Relaxed crystal structures

KGeBr2F (P21/m), relaxed in r2SCAN+rVV10:
{"group": "P2_1/m", "cell": {"a": 5.085, "b": 7.981, "c": 7.809, "beta": 105.51}, "sites": [["K", "2e", 0.1835, 0.25, 0.3369], ["Ge", "2e", 0.5105, 0.25, 0.9376], ["Br", "4f", 0.3321, 0.0149, 0.7089], ["F", "2e", 0.1994, 0.25, 0.0071]]}

KGeCl3 (P21/m), relaxed in r2SCAN+rVV10:
{"group": "P2_1/m", "cell": {"a": 5.621, "b": 6.789, "c": 8.104, "beta": 116.64}, "sites": [["K", "2e", 0.1186, 0.25, 0.2946], ["Ge", "2e", 0.4639, 0.25, 0.884], ["Cl", "4f", 0.3624, -0.0005, 0.6694], ["Cl", "2e", 0.0425, 0.25, 0.8752]]}

KSnCl3 (P21/m), relaxed in r2SCAN+rVV10:
{"group": "P2_1/m", "cell": {"a": 5.699, "b": 6.971, "c": 8.302, "beta": 115.82}, "sites": [["K", "2e", 0.1379, 0.25, 0.3096], ["Sn", "2e", 0.4844, 0.25, 0.8951], ["Cl", "4f", 0.3554, -0.0062, 0.6631], ["Cl", "2e", 0.0289, 0.25, 0.8833]]}

KSnF3 (R3c), relaxed in r2SCAN+rVV10:
{"group": "R3c", "cell": {"a": 6.764, "c": 14.221}, "sites": [["K", "6a", 0, 0, 0.995], ["Sn", "6a", 0, 0, 0.2413], ["F", "18b", 0.427, 1.1002, 0.982]]}

KGeClF2 (P21/m), relaxed in r2SCAN+rVV10:
{"group": "P2_1/m", "cell": {"a": 5.46, "b": 5.835, "c": 7.499, "beta": 117.95}, "sites": [["K", "2e", 0.1939, 0.25, 0.3242], ["Ge", "2e", 0.4959, 0.25, 0.8706], ["F", "4f", 0.4066, 0.0269, 0.6787], ["Cl", "2e", 0.0359, 0.25, 0.836]]}

KPbCl3 (R-3), relaxed in r2SCAN+rVV10:
{"group": "R-3", "cell": {"a": 7.626, "c": 19.64}, "sites": [["K", "6c", 0, 0, 0.3619], ["Pb", "6c", 0, 0, 0.1529], ["Cl", "18f", 0.2943, 0.0164, 0.2461]]}

KGeBrF2 (P21/m), relaxed in r2SCAN+rVV10:
{"group": "P2_1/m", "cell": {"a": 5.825, "b": 6.094, "c": 7.407, "beta": 118.03}, "sites": [["K", "2e", 0.2146, 0.25, 0.3333], ["Ge", "2e", 0.534, 0.25, 0.8847], ["F", "4f", 0.4569, 0.0366, 0.6915], ["Br", "2e", 0.0578, 0.25, 0.8228]]}

KGeIF2 (P21/m), relaxed in r2SCAN+rVV10:
{"group": "P2_1/m", "cell": {"a": 6.311, "b": 6.38, "c": 7.289, "beta": 117.63}, "sites": [["K", "2e", 0.2416, 0.25, 0.3492], ["Ge", "2e", 0.5638, 0.25, 0.9018], ["F", "4f", 0.5042, 0.0463, 0.7074], ["I", "2e", 0.0699, 0.25, 0.798]]}

KPbClF2 (Cmcm), relaxed in r2SCAN+rVV10:
{"group": "Cmcm", "cell": {"a": 5.776, "b": 12.714, "c": 5.636}, "sites": [["K", "4c", 0, 0.1187, 0.25], ["Pb", "4c", 0, 0.3962, 0.25], ["Cl", "4c", 0, 0.7531, 0.25], ["F", "8e", 0.2723, 0, 0]]}

KGeBrF2 (Cmcm), relaxed in r2SCAN+rVV10:
{"group": "Cmcm", "cell": {"a": 5.918, "b": 12.416, "c": 5.412}, "sites": [["K", "4c", 0, 0.1235, 0.25], ["Ge", "4c", 0, 0.4153, 0.25], ["Br", "4c", 0, 0.7491, 0.25], ["F", "8e", 0.2952, 0, 0]]}

KSeO2Cl (P21/m), relaxed in r2SCAN+rVV10:
{"group": "P2_1/m", "cell": {"a": 5.161, "b": 5.665, "c": 8.304, "beta": 118.88}, "sites": [["K", "2e", 0.1237, 0.25, 0.3256], ["Se", "2e", 0.4941, 0.25, 0.8007], ["O", "4f", 0.3873, 0.0176, 0.6668], ["Cl", "2e", 0.0918, 0.25, 0.8982]]}

KGeBrF2 (P21/m), relaxed in r2SCAN:
{"group": "P2_1/m", "cell": {"a": 5.924, "b": 6.187, "c": 7.591, "beta": 118.14}, "sites": [["K", "2e", 0.2261, 0.25, 0.3311], ["Ge", "2e", 0.5251, 0.25, 0.8766], ["F", "4f", 0.4511, 0.0404, 0.6876], ["Br", "2e", 0.0611, 0.25, 0.8248]]}

KGeBrF2 (Pnma), relaxed in r2SCAN+rVV10:
{"group": "Pnma", "cell": {"a": 14.142, "b": 5.889, "c": 5.839}, "sites": [["K", "4c", 0.9396, 0.25, 0.7792], ["Ge", "4c", 0.1887, 0.25, 0.8343], ["F", "8d", 0.1002, 0.0294, 0.8843], ["Br", "4c", 0.1453, 0.25, 0.4042]]}

KGeBrF2 (P21), relaxed in r2SCAN+rVV10:
{"group": "P2_1", "cell": {"a": 4.794, "b": 6.551, "c": 8.183, "beta": 109.17}, "sites": [["K", "2a", 0.1096, 0.15, 0.2476], ["Ge", "2a", 0.4578, 0.2383, 0.8931], ["F", "2a", 0.0877, 0.2754, 0.9109], ["F", "2a", 0.4053, 0.4594, 0.7506], ["Br", "2a", 0.309, 0.9867, 0.6473]]}
